Relaxed structures: Pm-3m SrZrO3(100) on Fm-3m MgO(100)

1 cell of SrZrO3(100) on 2 of MgO(100), with [001] along [001]; the film is strained by +1.1% and +1.1% in the plane and −0.2% along its normal. The learned potential PET-MAD placed the film on the substrate, for up to three pairs of terminations. DFT then relaxed up to 6 Å on each side of the interface, with the rest of the substrate held and the rest of the film rigid, and the same atoms of each slab alone.

The strained slab of Pm-3m SrZrO3(100) alone (15 O, 5 Sr and 5 Zr atoms), relaxed in r2SCAN+rVV10:
25
Lattice="2.9591 2.9591 0 -2.9591 2.9591 0 0 0 32" pbc="T T F"
Zr 1.474 1.485 6.795
O -0.003 2.952 6.811
O 0.001 5.908 6.809
Sr -1.488 1.518 8.602
O -1.475 4.409 8.734
O -0.01 2.931 10.819
Zr -1.481 4.429 10.82
O 0.012 5.888 10.816
O -1.479 4.431 12.854
Sr 1.48 4.431 12.854
O 0.001 2.951 14.919
Zr -1.479 4.431 14.919
O 0.001 5.911 14.919
O -1.479 4.431 16.984
Sr 1.48 4.431 16.984
O 0.001 2.951 19.049
Zr -1.479 4.431 19.049
O 0.001 5.911 19.049
Sr -1.368 1.633 21.047
O -1.566 4.303 21.098
O -0.036 2.887 23.147
O 0.008 5.857 23.122
Zr -1.439 4.452 23.196
Sr -1.286 1.654 24.933
O -1.68 4.21 25.205

The interface (18 Mg, 33 O, 5 Sr and 5 Zr atoms), relaxed in r2SCAN+rVV10:
61
Lattice="2.9591 2.9591 0 -2.9591 2.9591 0 0 0 51.2" pbc="T T F"
O 1.477 1.479 6.8
Mg -0.003 2.959 6.816
Mg 2.956 2.959 6.816
O 1.477 4.438 6.8
Mg 1.477 1.479 8.904
O -0.003 2.958 8.923
O 2.956 2.959 8.923
Mg 1.477 4.439 8.904
O 1.478 1.479 11.016
Mg -0.002 2.959 10.999
Mg 2.957 2.959 10.999
O 1.478 4.438 11.016
O 0 0 13.099
Mg -1.48 1.48 13.099
Mg 1.48 1.48 13.099
O 0 2.959 13.099
Mg 0 0 15.191
O -1.48 1.48 15.191
O 1.48 1.48 15.191
Mg 0 2.959 15.191
O 0 0 17.284
Mg -1.48 1.48 17.284
Mg 1.48 1.48 17.284
O 0 2.959 17.284
Mg -0.001 0.002 19.394
O -1.481 1.481 19.384
Mg 0.002 2.958 19.371
O -1.478 4.437 19.385
O -0.006 0.006 21.494
Mg -1.486 1.486 21.496
O 0.006 2.953 21.462
Mg -1.472 4.431 21.489
Mg 0.027 2.932 23.42
O -1.501 1.501 23.629
O -1.454 4.413 23.708
Mg -0.038 0.038 23.895
O -0.172 0.172 26
Sr -0.638 3.598 26.264
Zr -0.453 0.454 28.017
O -1.878 1.883 28.11
O 1.079 1.881 28.051
O 2.64 3.276 30.094
Sr -0.52 3.482 30.139
Zr -0.407 0.407 32.148
O -1.887 1.887 32.148
O 1.072 1.887 32.148
O -0.407 0.407 34.213
Sr -0.407 3.366 34.213
Zr -0.407 0.407 36.278
O -1.887 1.887 36.278
O 1.072 1.887 36.278
O -0.407 0.407 38.343
Sr -0.407 3.366 38.343
O -1.886 1.885 40.379
O 1.078 1.88 40.382
Zr 2.549 3.365 40.375
O -0.4 0.403 42.462
Sr -0.417 3.367 42.596
O 1.075 1.881 44.388
Zr 2.547 3.363 44.401
O 1.074 4.843 44.385

The strained slab of Pm-3m SrZrO3(100) alone (15 O, 5 Sr and 5 Zr atoms), relaxed in r2SCAN+rVV10:
25
Lattice="2.9591 2.9591 0 -2.9591 2.9591 0 0 0 32" pbc="T T F"
O 2.735 3.162 6.797
Sr -0.599 3.555 7.074
O 1.077 1.861 8.848
Zr 2.502 3.403 8.805
O 1.055 4.82 8.88
O 2.63 3.269 10.898
Sr -0.524 3.501 10.953
O 1.063 1.895 12.951
Zr 2.542 3.375 12.951
O 1.063 4.854 12.951
Sr -0.417 3.375 15.016
O 2.542 3.375 15.016
O 1.063 1.895 17.081
Zr 2.542 3.375 17.081
O 1.063 4.854 17.081
Sr -0.417 3.375 19.146
O 2.542 3.375 19.146
O 1.068 1.889 21.185
Zr 2.54 3.373 21.178
O 1.063 4.853 21.182
O -0.409 0.412 23.265
Sr -0.427 3.375 23.4
O 1.065 1.889 25.191
Zr 2.537 3.372 25.204
O 1.064 4.851 25.188
